Relaxed structures: amorphous La60Si17Hf14Zr9 oxide

A learned potential made each cell by melting and quenching, and DFT then relaxed it at 0 K.

A cell of the glass, with its volume free (Hf5La22O61Si6Zr3), relaxed in r2SCAN+rVV10:
97
Lattice="11.4001 0 0 0 11.4001 0 0 0 11.4001" pbc="T T T"
La 4.762 0.183 0.082
La 7.459 4.414 0.233
Hf 10.836 8.593 0.31
O 0.635 1.878 0.368
O 3.306 2.442 0.406
La 6.48 7.79 0.442
O 2.626 5.655 0.678
O 8.925 8.74 0.945
La 2.702 7.936 0.97
O 8.429 2.168 1.091
La 0.571 4.408 1.051
O 11.078 6.737 1.127
Zr 1.345 11.336 1.101
O 6.101 9.894 1.448
O 5.212 4.117 1.513
La 8.116 10.928 1.525
O 0.815 9.337 1.619
O 7.521 6.115 1.77
O 3.357 10.64 1.876
O 5.592 0.97 2.194
O 4.638 7.377 2.428
O 10.228 3.244 2.591
Si 8.753 2.508 2.651
O 1.3 0.688 2.905
La 3.535 2.214 2.863
La 9.368 7.213 2.943
O 1.553 3.958 3.156
Zr 5.17 10.658 3.224
O 7.629 3.494 3.282
O 8.718 1.064 3.439
La 6.01 5.277 3.527
O 9.832 9.496 3.579
O 2.291 7.945 3.704
Si 3.881 7.698 3.835
La 0.798 10.115 4.106
O 7.007 10.234 4.098
Hf 11.214 3.791 4.295
O 4.538 3.546 4.391
O 10.626 5.661 4.42
O 7.714 6.802 4.536
O 4.577 0.661 4.617
O 4.508 9.042 4.553
O 4.194 6.505 4.913
Zr 8.895 10.834 4.872
La 6.679 2.304 5.287
O 10.747 0.005 5.355
O 9.632 3.226 5.445
La 2.815 4.501 5.664
O 0.982 3.09 5.799
La 6.516 8.324 5.885
O 2.112 10.337 5.931
O 6.769 4.487 6.057
La 8.87 5.362 6.105
O 8.164 0.747 6.283
O 8.829 9.279 6.439
La 2.56 8.084 6.53
La 3.909 0.017 6.749
La 10.695 1.672 6.898
O 5.774 10.056 7.143
O 0.089 8.685 7.21
O 1.818 6.055 7.289
O 5.689 1.786 7.548
O 4.124 3.899 7.46
O 4.808 7.493 7.642
Si 10.008 9.245 7.573
O 7.684 6.87 7.7
O 10.155 4.799 8.146
O 10.09 10.736 8.245
La 5.803 5.39 8.275
O 3.063 9.536 8.28
La 7.387 0.029 8.435
Si 4.55 2.615 8.371
O 3.233 1.668 8.544
O 9.195 2.316 8.658
O 9.572 8.26 8.867
O 0.498 1.306 9.032
Hf 4.906 9.081 8.965
Si 9.233 3.892 9.136
La 0.602 5.971 9.082
Si 8.108 7.564 9.121
La 1.009 10.303 9.08
O 7.673 4.285 9.208
O 6.957 8.701 9.439
O 5.25 11.032 9.391
O 4.993 3.235 9.805
O 1.747 4.095 10.119
Hf 1.952 2.092 10.166
O 0.828 8.132 10.287
O 8.17 6.629 10.414
O 9.888 3.943 10.648
O 2.405 0.044 10.739
O 7.914 0.141 10.715
La 9.961 1.342 10.668
O 5.4 5.739 10.677
O 4.361 8.651 10.851
O 11.041 10.663 11.25
Hf 4.044 4.401 11.386

A cell of the glass, with its volume free (Hf5La22O63Si6Zr4), relaxed in r2SCAN+rVV10:
100
Lattice="11.4257 0 0 0 11.4257 0 0 0 11.4257" pbc="T T T"
La 7.405 5.736 0.117
O 7.203 0.344 0.173
O 6.584 3.235 0.171
O 2.368 4.411 0.241
O 8.833 7.507 0.185
O 2.211 1.66 0.32
O 0.287 9.95 0.439
Hf 0.35 0.518 0.476
O 9.868 0.803 0.534
O 0.077 3.033 0.504
Zr 8.15 2.095 0.743
O 9.148 4.059 0.943
O 2.183 7.279 0.89
O 5.765 7.409 1.038
Hf 10.498 8.337 1.014
O 11.282 5.665 1.1
La 7.05 9.436 1.153
La 4.632 3.846 1.309
Si 10.667 4.18 1.447
O 9.271 9.692 1.7
O 4.738 10.232 1.825
O 4.877 1.643 1.947
La 2.356 9.587 1.865
O 6.857 5.262 2.393
O 0.576 0.22 2.475
O 8.434 1.973 2.755
O 11.256 7.897 2.793
La 1.497 6.092 2.926
O 11.068 3.907 2.978
O 3.781 5.053 3.218
La 5.007 7.089 3.326
O 6.97 10.628 3.304
La 9.339 11.349 3.272
Zr 5.099 0.192 3.422
O 2.948 8.075 3.531
O 3.023 11.224 3.652
Si 7.525 5.862 3.757
O 7.456 7.521 3.754
Hf 1.358 0.766 4.192
O 9.051 5.528 4.154
O 1.971 2.674 4.602
La 9.365 3.245 4.608
O 10.795 1.161 4.844
O 5.038 1.741 4.927
O 6.472 5.25 4.878
La 10.113 7.538 5.046
O 1.025 6.746 5.133
La 4.441 3.784 5.235
O 9.692 9.946 5.295
O 4.987 10.514 5.264
La 7.104 9.482 5.51
O 1.141 10.687 5.537
O 5.12 7.728 5.615
La 3.093 9.133 5.621
O 7.625 0.559 5.725
Hf 1.217 3.195 6.338
O 10.799 3.878 6.348
Hf 10.832 11.129 6.509
O 8.357 7.624 6.724
Si 1.181 6.609 6.761
O 8.087 3.02 6.89
Si 8.018 1.403 7.021
O 1.886 5.112 6.992
La 4.962 0.542 7.053
La 6.45 6.36 7.065
O 3.003 2.63 7.233
O 11.066 6.805 7.244
O 0.682 1.482 7.27
O 2.06 7.87 7.31
O 5.223 4.38 7.458
O 9.495 0.933 7.569
O 6.087 9.854 7.714
O 2.908 10.995 7.988
O 10.799 9.963 8.135
O 6.965 1.083 8.251
La 10.036 3.678 8.628
Zr 2.17 1.277 8.718
La 3.42 4.493 8.941
La 9.506 7.341 8.926
O 8.106 5.206 9.041
O 6.171 7.567 9.139
Si 6.515 9.174 9.116
La 6.593 3.275 9.21
La 1.365 9.435 9.335
O 4.131 1.854 9.485
O 8.1 9.379 9.452
O 1.413 3.127 9.628
O 2.527 6.576 9.606
La 9.14 0 9.74
O 11.007 5.375 9.697
O 0.65 0.378 9.873
O 8.709 2.344 10.046
O 5.674 9.721 10.403
O 11.344 7.872 10.493
O 5.046 5.121 10.566
Zr 1.001 6.195 10.828
La 4.254 7.671 10.796
O 2.987 9.924 11
La 4.663 0.3 11.297
Si 1.568 3.072 11.257

A cell of the glass, with its volume free (Hf5La22O63Si7Zr3), relaxed in r2SCAN+rVV10:
100
Lattice="11.3573 0 0 0 11.3573 0 0 0 11.3573" pbc="T T T"
O 4.304 6.467 0.194
O 8.643 2.904 0.259
La 11.228 3.856 0.32
Si 4.664 8.063 0.362
O 3.288 8.919 0.466
La 3.439 3.968 0.605
O 7.868 6.917 0.88
O 11.077 0.276 1.042
O 10.818 7.55 0.991
O 9.032 9.864 1.018
O 6.641 4.286 1.088
O 1.622 2.224 1.203
O 4.573 1.996 1.307
Hf 11.034 9.612 1.506
O 9.338 4.994 1.602
O 1.601 5.199 1.707
O 5.392 8.357 1.808
O 7.01 1.407 1.944
O 10.327 2.74 2.439
Zr 8.252 3.22 2.365
Zr 9.478 6.961 2.406
Si 5.428 1.409 2.531
La 7.176 9.883 2.488
Zr 0.411 1.404 2.603
La 6.083 6.149 2.596
O 1.301 10.586 2.67
O 5.064 11.181 2.78
O 3.945 4.794 2.946
La 3.324 9.345 2.992
Si 2.433 5.398 3.091
O 10.681 8.657 3.312
O 2.473 7.002 3.355
O 7.851 7.884 3.42
O 7.456 4.586 3.733
O 10.138 0.308 3.819
O 5.327 2.116 3.981
O 10.037 6.088 4.157
O 8.446 2.236 4.336
O 1.623 4.529 4.26
O 1.407 1.773 4.359
O 7.671 10.951 4.558
Si 8.862 0.729 4.755
O 4.968 9.295 4.782
O 5.254 6.494 4.932
La 0.387 10.377 4.967
La 0.606 7.034 5.134
Si 1.647 3.14 5.225
O 2.301 8.986 5.192
La 5.14 4.259 5.345
La 5.342 0.114 5.357
La 9.231 4.371 5.426
La 8.347 8.223 5.786
Hf 3.999 7.766 5.876
O 3.071 3.096 5.993
O 2.538 6.446 6.247
O 10.621 8.777 6.231
O 0.394 3.331 6.257
O 9.217 0.626 6.365
O 8.274 6.183 6.736
O 3.555 0.173 6.897
O 6.781 3.257 6.966
O 0.797 11.278 7.088
O 11.079 5.94 7.186
O 6.143 0.46 7.516
O 4.408 4.778 7.586
O 4.683 8.008 7.689
O 7.539 9.325 7.697
Si 2.229 0.199 7.79
O 9.248 3.868 7.782
La 10.862 1.841 7.978
Hf 8.027 11.203 8.048
La 4.343 2.422 8.13
La 1.815 5.206 8.055
Si 7.793 3.252 8.229
Hf 9.478 6.019 8.4
O 2.037 1.65 8.529
La 0.255 9.121 8.515
O 8.255 1.809 8.842
La 4.942 10.141 8.895
O 2.382 10.406 8.937
O 9.881 10.955 8.967
La 5.375 6.028 9.13
O 1.635 7.282 9.083
O 9.849 7.837 9.091
O 7.138 3.989 9.524
O 7.651 6.418 9.599
O 4.394 0.789 9.967
O 7.26 10.942 10.017
O 4.626 3.636 10.082
O 11.236 1.889 10.225
O 9.909 5.081 10.169
O 1.729 4.763 10.4
La 8.138 8.596 10.381
O 5.633 8.452 10.481
La 1.849 0.413 10.941
La 6.222 2.048 10.912
La 9.325 0.707 11.022
O 0.672 9.56 11.076
Hf 8.122 5.082 11.202
La 1.583 7.141 11.289

A cell of the glass, with its volume free (Hf6La22O63Si6Zr3), relaxed in r2SCAN+rVV10:
100
Lattice="11.4171 0 0 0 11.4171 0 0 0 11.4171" pbc="T T T"
O 10.793 5.61 0.195
O 2.752 9.235 0.252
O 5.9 8.725 0.428
Zr 7.689 1.952 0.486
O 0.188 2.558 0.622
O 2.648 6.529 0.634
Si 1.698 10.459 0.573
O 3.698 3.723 0.724
La 9.847 10.377 0.693
O 8.838 3.626 0.822
O 6.233 3.678 0.982
O 2.606 0.246 1.229
O 9.654 8.021 1.211
La 7.58 5.6 1.652
O 0.609 9.949 1.72
Si 4.852 3.957 1.814
Hf 10.537 4.149 1.771
La 0.811 7.322 1.89
O 9.205 0.894 1.986
La 4.5 7.801 2.147
O 6.514 1.462 2.223
O 1.038 4.881 2.18
O 4.999 5.486 2.322
La 0.518 1.166 2.749
O 9.654 5.612 2.901
La 3.847 0.671 3.221
O 4.614 3.101 3.16
O 6.912 7.241 3.172
O 10.584 3.004 3.389
O 2.667 7.258 3.447
Si 8.938 0.386 3.518
O 4.527 9.787 3.484
O 8.206 10.344 3.463
La 9.032 8.098 3.678
O 2.109 2.347 3.895
Hf 6.446 2.456 4.018
O 7.427 4.246 3.968
La 2.494 4.678 3.963
O 0.091 7.937 4.124
O 10.37 0.176 4.295
O 2.016 11.208 4.323
O 8.181 1.455 4.504
O 5.421 0.971 4.973
La 2.455 9.08 5.041
La 9.643 4.183 5.067
La 6.4 6.041 5.237
La 6.305 10.189 5.187
O 0.625 5.463 5.349
Si 0.067 7.006 5.468
O 9.881 6.731 5.678
O 7.545 8.156 5.671
O 5.503 3.499 5.757
O 4.125 5.695 5.779
La 1.805 1.332 6.154
O 11.281 2.754 6.342
O 2.776 3.599 6.407
O 4.474 9.425 6.381
Si 4.261 4.264 6.535
La 9.641 0.915 6.588
O 0.809 7.783 6.66
O 1.944 10.537 7.017
O 7.33 0.09 7.142
O 7.816 5.685 7.07
O 8.412 2.827 7.159
Zr 8.727 7.592 7.291
O 9.609 9.49 7.335
La 6.196 2.051 7.638
O 3.79 1.052 7.709
La 0.924 4.518 7.691
O 4.784 4.191 8.053
Zr 3.726 10.175 8.068
O 11.111 0.512 8.359
La 0.288 9.556 8.458
O 7.428 8.255 8.677
O 9.9 6.568 8.798
O 2.627 8.72 8.777
La 8.746 4.347 8.996
La 7.938 10.516 9.113
Si 3.32 1.425 9.274
O 10.939 3.46 9.316
O 1.973 2.338 9.386
O 1.985 5.636 9.403
O 5.41 9.807 9.37
O 3.097 11.326 9.832
O 7.158 2.952 9.925
O 4.53 6.762 9.917
O 4.66 1.979 9.979
Hf 11.261 1.593 10.084
Hf 6.14 7.811 10.131
Hf 2.561 7.367 10.243
O 9.632 9.246 10.157
La 5.231 4.372 10.254
O 0.555 7.93 10.569
O 9.443 1.071 10.665
O 7.237 6.158 10.682
Hf 10.128 7.282 10.688
O 0.602 11.11 10.909
O 7.069 0.137 11.125
La 1.637 4.296 11.298
La 4.904 10.908 11.382

A cell of the glass, with its volume free (Hf5La22O63Si6Zr4), relaxed in r2SCAN+rVV10:
100
Lattice="11.4999 0 0 0 11.4999 0 0 0 11.4999" pbc="T T T"
O 5.295 3.456 0.042
Si 3.914 2.646 0.146
O 7.789 4.566 0.209
La 5.727 6.007 0.161
La 0.142 11.141 0.156
O 10.352 3.634 0.282
O 8.624 7.435 0.408
O 11.363 8.84 0.612
O 8.853 10.712 0.647
O 5.057 8.184 0.789
La 0.987 3.46 1.308
O 2.362 10.559 1.331
O 2.935 5.649 1.44
O 8.021 1.581 1.493
O 3.34 2.654 1.69
O 0.418 1.314 1.759
Zr 8.644 3.76 1.876
Si 8.041 11.446 1.853
O 6.457 11.017 2.068
La 9.844 7.83 2.333
La 1.906 8.476 2.326
O 5.826 6.213 2.585
La 3.653 0.314 2.712
O 9.213 5.45 2.725
La 5.842 8.627 2.902
O 0.361 6.705 2.972
O 7.089 3.669 3.183
La 4.267 4.645 3.261
O 8.841 11.254 3.281
O 9.821 2.706 3.453
O 0.692 4.122 3.501
O 3.686 9.482 3.494
O 0.072 9.485 3.634
O 7.968 8.096 3.67
La 11.199 0.497 3.806
Si 0.916 5.637 4.025
O 1.984 0.371 4.214
La 7.741 1.688 4.371
La 7.487 5.813 4.414
O 2.453 6.086 4.401
O 3.472 3.189 4.939
Hf 10.628 3.516 5.083
Si 11.388 9.089 5.226
O 4.304 0.45 5.323
O 5.239 5.388 5.331
O 10.213 8.005 5.442
O 5.759 8.829 5.429
O 0.234 5.485 5.537
O 0.555 2.215 5.564
La 8.006 9.32 5.738
Hf 2.488 1.588 5.754
O 1.294 8.486 5.836
La 3.634 9.689 5.83
O 9.131 4.611 5.908
O 10.809 10.471 5.903
O 7.197 0.069 6.002
O 6.249 2.667 5.984
O 9.492 2.012 6.075
Zr 2.169 6.576 6.483
Hf 4.682 3.913 6.569
O 7.899 7.014 6.577
Zr 5.631 0.878 6.897
O 3.645 7.651 6.978
O 1.685 0.364 7.234
La 10.046 6.382 7.206
O 3.811 2.124 7.39
O 3.041 4.906 7.408
La 10.804 0.419 7.745
La 7.947 3.3 7.685
La 5.868 6.959 7.675
O 5.968 4.613 7.93
O 4.806 10.8 8
O 7.246 9.405 8.128
O 1.099 6.463 8.245
O 6.42 1.687 8.601
O 0.61 3.569 8.66
Si 5.886 9.897 8.857
O 9.517 4.605 9.043
La 2.59 0.999 9.207
O 9.16 1.855 9.246
Hf 2.034 4.797 9.163
O 5.042 8.593 9.314
O 9.95 7.356 9.442
O 10.495 10.21 9.387
O 7.179 6.555 9.775
Hf 10.592 3.019 9.902
La 0.59 8.338 9.868
O 0.3 1.348 10.006
O 1.942 10.367 10.023
O 6.335 10.683 10.228
O 3.584 5.82 10.302
La 8.576 9.233 10.298
Zr 8.836 5.933 10.543
O 2.708 3.157 10.623
La 6.742 1.506 10.796
O 1.129 5.561 10.942
La 3.983 9.768 11.138
O 4.25 1.07 11.24
Si 2.536 6.236 11.493
O 2.371 7.847 11.498

A cell of the glass, with its volume free (Hf5La22O61Si6Zr3), relaxed in r2SCAN+rVV10:
97
Lattice="11.3384 0 0 0 11.3384 0 0 0 11.3384" pbc="T T T"
O 2.284 4.54 0.094
Hf 8.606 1.762 0.162
La 5.11 2.739 0.414
La 6.455 9.986 0.475
Si 6.375 6.156 0.833
O 2.696 7.573 0.768
O 4.177 10.029 0.795
O 9.019 8.898 0.894
O 10.771 4.597 1.227
O 10.299 1.681 1.284
O 8.126 0.181 1.483
La 1.076 2.802 1.558
O 7.788 6.112 1.639
La 0.93 6.51 1.623
O 5.573 0.92 1.826
O 7.652 2.899 1.755
O 5.077 6.049 1.848
O 1.943 0.645 1.923
La 10.492 10.823 1.924
La 3.937 8.393 2.511
O 6.486 8.8 2.519
Hf 8.44 8.001 2.609
La 9.201 4.359 2.919
O 10.151 6.852 2.947
Hf 7.184 1.274 2.984
O 3.156 3.331 3.332
La 3.859 1.101 3.47
O 9.386 9.513 3.47
O 11.273 2.978 3.645
O 1.149 5.471 3.701
O 1.288 8.342 3.771
La 4.955 4.855 3.964
O 5.895 2.465 4.129
O 8.915 2.065 4.222
O 3.816 10.132 4.164
O 10.974 0.328 4.28
Si 10.521 1.873 4.571
Hf 0.098 6.916 4.602
O 7.759 7.491 4.593
O 7.111 11.304 4.555
O 4.486 7.188 4.706
O 7.238 4.86 4.81
La 5.944 9.278 5.093
La 1.686 10.432 5.124
O 9.68 5.638 5.167
La 1.65 3.652 5.387
Si 8.094 6.117 5.398
O 2.756 1.157 5.572
La 9.219 10.257 5.598
La 7.277 2.278 6.138
O 10.973 2.317 6.051
O 10.619 8.239 6.093
O 3.818 4.723 6.165
O 0.981 5.977 6.289
La 3.226 7.156 6.659
O 1.677 8.859 6.904
O 8.017 6.361 6.987
O 4.578 9.24 7.007
O 8.732 0.681 7.13
O 7.524 9.494 7.073
O 11.103 10.537 7.265
Si 0.115 8.953 7.351
O 6.098 0.749 7.542
La 10.304 5.716 7.522
O 8.906 3.523 7.646
Si 4.53 4.652 7.642
La 3.826 1.345 7.74
O 5.446 3.324 7.675
O 1.781 2.678 7.812
O 5.42 5.959 7.992
La 10.54 1.778 8.344
Zr 7.548 11.037 8.479
Si 4.311 9.501 8.603
La 7.033 7.686 8.686
O 11.001 8.116 8.652
O 3.358 4.745 8.778
O 3.266 10.708 8.88
O 3.74 8.054 9.073
La 7.316 4.074 9.166
O 0.146 4.556 9.307
O 5.757 9.857 9.326
O 8.748 6.046 9.587
O 8.359 9.341 9.649
Hf 1.942 3.387 9.694
O 8.953 0.623 9.836
O 3.547 2.088 10.153
O 0.853 1.931 10.497
O 6.731 2.024 10.487
O 9.134 3.428 10.512
Zr 10.134 8.757 10.504
La 3.818 6.344 10.623
Zr 10.194 5.132 10.712
O 6.068 4.896 11.133
La 2.348 11.06 11.113
O 10.869 7.009 11.179
O 6.156 7.456 11.187
O 0.145 10.02 11.213
